Relaxed crystal structures

K2Cd(SeO3)2 (R-3m), relaxed in r2SCAN:
{"group": "R-3m", "cell": {"a": 5.698, "c": 18.918}, "sites": [["K", "6c", 0, 0, 0.196], ["Cd", "3a", 0, 0, 0], ["Se", "6c", 0, 0, 0.3762], ["O", "18h", 0.1561, 0.8439, 0.586]]}

Cs2CdZrSe4 (Fddd), relaxed in r2SCAN:
{"group": "Fddd", "origin": 2, "cell": {"a": 6.556, "b": 19.033, "c": 28.509}, "sites": [["Cs", "16g", 0.125, 0.125, 0.4688], ["Cd", "8a", 0.125, 0.125, 0.125], ["Zr", "8b", 0.625, 0.125, 0.125], ["Se", "32h", 0.3913, 0.1985, 0.1764]]}

Cs2CdTiSe4 (Fddd), relaxed in r2SCAN:
{"group": "Fddd", "origin": 2, "cell": {"a": 6.252, "b": 14.673, "c": 25.568}, "sites": [["Cs", "16g", 0.125, 0.125, 0.4455], ["Cd", "8a", 0.125, 0.125, 0.125], ["Ti", "8b", 0.625, 0.125, 0.125], ["Se", "32h", 0.4059, 0.2214, 0.071]]}

Rb2CdTiSe4 (Fddd), relaxed in r2SCAN:
{"group": "Fddd", "origin": 2, "cell": {"a": 6.216, "b": 14.163, "c": 24.379}, "sites": [["Rb", "16g", 0.125, 0.125, 0.4443], ["Cd", "8a", 0.125, 0.125, 0.125], ["Ti", "8b", 0.625, 0.125, 0.125], ["Se", "32h", 0.4064, 0.2257, 0.0686]]}

Cs2CdTiSe4 (C2/c), relaxed in r2SCAN:
{"group": "C2/c", "cell": {"a": 11.697, "b": 11.622, "c": 16.904, "beta": 100.96}, "sites": [["Cs", "8f", 0.4563, 0.196, 0.1052], ["Cs", "8f", 0.2188, 0.0609, 0.6112], ["Cd", "8f", 0.4009, 0.1804, 0.8263], ["Ti", "8f", 0.1443, 0.066, 0.3403], ["Se", "4e", 0, 0.9479, 0.25], ["Se", "4e", 0, 0.468, 0.25], ["Se", "8f", 0.2274, 0.435, 0.0785], ["Se", "8f", 0.2522, 0.1777, 0.2626], ["Se", "8f", 0.4506, 0.3196, 0.5749]]}

Cs2CdTiSe4 (Imm2), relaxed in r2SCAN:
{"group": "Imm2", "cell": {"a": 7.602, "b": 12.461, "c": 6.202}, "sites": [["Cs", "4d", 0, 0.3199, 0], ["Cd", "2a", 0, 0, 0.2147], ["Ti", "2a", 0, 0, 0.7154], ["Se", "4c", 0.2595, 0, 0.9322], ["Se", "4d", 0, 0.1598, 0.4947]]}
